Relaxed structures from a DFT study of CH3NH2 adsorbed on Si-terminated HfSi(210) (axes b < c < a)

They can include metastable forms and reference structures, such as a clean host or a free molecule. Learned potentials proposed many of the starting structures, and made any amorphous part.

A slab (CH5Hf24NSi24), relaxed in rev-vdW-DF2 with the first 20 atoms held:
55
Lattice="11.48 0 0 -4.7718 9.3161 0 0 0 22.5" pbc="T T F"
Si 0.788 1.233 6
Si 4.815 4.577 6
Si -1.598 5.891 6
Si 2.429 9.235 6
Hf 9.566 1.217 6.156
Hf 3.223 2.393 6.156
Hf 7.18 5.875 6.156
Hf 0.837 7.051 6.156
Hf 6.514 2.595 6.669
Hf 0.172 3.771 6.669
Hf 4.129 7.253 6.669
Hf -2.214 8.428 6.669
Si 4.923 0.411 6.825
Si 8.95 3.754 6.825
Si 2.537 5.069 6.825
Si 6.564 8.412 6.825
Si 2.329 3.303 8.543
Si 7.395 4.618 8.543
Si -0.057 7.961 8.543
Si 5.009 9.276 8.543
Hf 4.686 4.616 8.747
Hf 0.737 1.11 8.762
Hf -1.648 5.768 8.758
Hf 2.301 9.272 8.763
Hf 4.029 1.343 9.244
Hf 1.646 5.997 9.24
Hf 9.177 2.485 9.254
Si 0.075 3.759 9.347
Hf 6.787 7.141 9.253
Si -2.31 8.419 9.349
Si 6.452 2.532 9.356
Si 4.064 7.186 9.386
Hf 2.231 3.338 11.174
Hf 7.373 4.535 11.183
Hf -0.147 8.001 11.179
Hf 4.98 9.193 11.189
Si 4.943 3.331 11.332
Si -2.529 6.742 11.344
Si -0.152 2.078 11.36
Si 2.564 7.981 11.361
Hf 1.596 0.097 11.622
Hf 6.74 1.247 11.622
Hf -0.805 4.744 11.619
Hf 4.359 5.898 11.755
Si 1.572 5.854 12.04
Si 3.994 1.201 12.067
Si 9.032 2.548 12.073
Si 6.676 7.225 12.051
N 4.364 5.655 14.102
H 3.757 4.85 14.292
H 5.318 5.372 14.352
H 2.921 7.092 14.65
H 4.609 7.66 14.712
C 3.946 6.813 14.93
H 3.984 6.584 16.006

A slab (CH5Hf24NSi24), relaxed in rev-vdW-DF2 with the first 20 atoms held:
55
Lattice="11.48 0 0 -4.7718 9.3161 0 0 0 22.5" pbc="T T F"
Si 0.788 1.233 6
Si 4.815 4.577 6
Si -1.598 5.891 6
Si 2.429 9.235 6
Hf 9.566 1.217 6.156
Hf 3.223 2.393 6.156
Hf 7.18 5.875 6.156
Hf 0.837 7.051 6.156
Hf 6.514 2.595 6.669
Hf 0.172 3.771 6.669
Hf 4.129 7.253 6.669
Hf -2.214 8.428 6.669
Si 4.923 0.411 6.825
Si 8.95 3.754 6.825
Si 2.537 5.069 6.825
Si 6.564 8.412 6.825
Si 2.329 3.303 8.543
Si 7.395 4.618 8.543
Si -0.057 7.961 8.543
Si 5.009 9.276 8.543
Hf 2.301 9.274 8.745
Hf 0.738 1.109 8.758
Hf 4.687 4.613 8.763
Hf -1.648 5.769 8.762
Hf 4.033 1.339 9.242
Hf 1.643 6.002 9.243
Hf 9.174 2.484 9.251
Si 0.077 3.761 9.348
Hf 6.791 7.143 9.254
Si -2.31 8.417 9.347
Si 6.451 2.527 9.388
Si 4.067 7.189 9.355
Hf 2.239 3.343 11.179
Hf 7.367 4.536 11.188
Hf -0.154 7.996 11.175
Hf 4.988 9.193 11.183
Si -0.143 2.084 11.344
Si 2.557 7.987 11.326
Si 4.952 3.322 11.367
Si -2.537 6.736 11.36
Hf 1.579 0.085 11.618
Hf -0.789 4.755 11.622
Hf 4.355 5.905 11.619
Hf 6.749 1.238 11.756
Si 3.953 1.196 12.036
Si 9.062 2.568 12.046
Si 1.609 5.86 12.066
Si 6.646 7.205 12.074
N 6.698 1.11 14.115
H 5.745 0.802 14.337
H 6.765 2.085 14.43
H 2.82 8.555 14.505
H 8.694 0.632 14.606
C 7.684 0.277 14.849
H 7.528 0.321 15.938

A slab (CH5Hf24NSi24), relaxed in rev-vdW-DF2 with the first 20 atoms held:
55
Lattice="11.48 0 0 -4.7718 9.3161 0 0 0 22.5" pbc="T T F"
Si 0.788 1.233 6
Si 4.815 4.577 6
Si -1.598 5.891 6
Si 2.429 9.235 6
Hf 9.566 1.217 6.156
Hf 3.223 2.393 6.156
Hf 7.18 5.875 6.156
Hf 0.837 7.051 6.156
Hf 6.514 2.595 6.669
Hf 0.172 3.771 6.669
Hf 4.129 7.253 6.669
Hf -2.214 8.428 6.669
Si 4.923 0.411 6.825
Si 8.95 3.754 6.825
Si 2.537 5.069 6.825
Si 6.564 8.412 6.825
Si 2.329 3.303 8.543
Si 7.395 4.618 8.543
Si -0.057 7.961 8.543
Si 5.009 9.276 8.543
Hf 4.686 4.616 8.745
Hf 0.737 1.111 8.762
Hf -1.648 5.768 8.758
Hf 2.301 9.271 8.763
Hf 4.029 1.344 9.243
Hf 1.647 5.997 9.241
Hf 9.177 2.485 9.255
Si 0.076 3.759 9.347
Hf 6.787 7.142 9.251
Si -2.309 8.419 9.348
Si 6.452 2.532 9.355
Si 4.065 7.185 9.388
Hf 2.231 3.339 11.176
Hf 7.372 4.535 11.183
Hf -0.148 8.001 11.179
Hf 4.98 9.195 11.189
Si 4.942 3.33 11.326
Si -2.53 6.742 11.344
Si -0.152 2.079 11.36
Si 2.565 7.981 11.367
Hf 1.596 0.098 11.622
Hf 6.74 1.247 11.62
Hf -0.808 4.744 11.618
Hf 4.361 5.897 11.756
Si 1.566 5.855 12.035
Si 6.676 7.225 12.048
Si 3.994 1.202 12.066
Si 9.031 2.548 12.074
N 4.304 5.788 14.117
H 3.334 5.54 14.345
H 4.433 6.759 14.425
H 5.076 3.866 14.52
H 6.269 5.185 14.594
C 5.24 4.9 14.851
H 5.097 4.965 15.941

A slab (CH5Hf24NSi24), relaxed in rev-vdW-DF2 with the first 20 atoms held:
55
Lattice="11.48 0 0 -4.7718 9.3161 0 0 0 22.5" pbc="T T F"
Si 0.788 1.233 6
Si 4.815 4.577 6
Si -1.598 5.891 6
Si 2.429 9.235 6
Hf 9.566 1.217 6.156
Hf 3.223 2.393 6.156
Hf 7.18 5.875 6.156
Hf 0.837 7.051 6.156
Hf 6.514 2.595 6.669
Hf 0.172 3.771 6.669
Hf 4.129 7.253 6.669
Hf -2.214 8.428 6.669
Si 4.923 0.411 6.825
Si 8.95 3.754 6.825
Si 2.537 5.069 6.825
Si 6.564 8.412 6.825
Si 2.329 3.303 8.543
Si 7.395 4.618 8.543
Si -0.057 7.961 8.543
Si 5.009 9.276 8.543
Hf 4.686 4.616 8.745
Hf 0.737 1.111 8.762
Hf -1.648 5.768 8.758
Hf 2.301 9.271 8.763
Hf 4.029 1.343 9.243
Hf 1.647 5.997 9.241
Hf 9.177 2.485 9.254
Si 0.076 3.759 9.347
Hf 6.787 7.141 9.251
Si -2.309 8.419 9.348
Si 6.452 2.532 9.355
Si 4.065 7.185 9.388
Hf 2.232 3.339 11.176
Hf 7.373 4.535 11.183
Hf -0.147 8.001 11.179
Hf 4.981 9.194 11.189
Si 4.942 3.33 11.325
Si -2.529 6.742 11.343
Si -0.152 2.079 11.36
Si 2.565 7.981 11.368
Hf 1.596 0.097 11.622
Hf 6.74 1.247 11.62
Hf -0.808 4.743 11.618
Hf 4.36 5.898 11.755
Si 1.566 5.854 12.034
Si 6.677 7.224 12.048
Si 3.994 1.202 12.065
Si 9.031 2.548 12.074
N 4.313 5.822 14.119
H 3.322 5.725 14.367
H 4.599 6.763 14.416
H 4.793 3.806 14.519
H 6.172 4.929 14.565
C 5.117 4.804 14.841
H 5.007 4.894 15.933
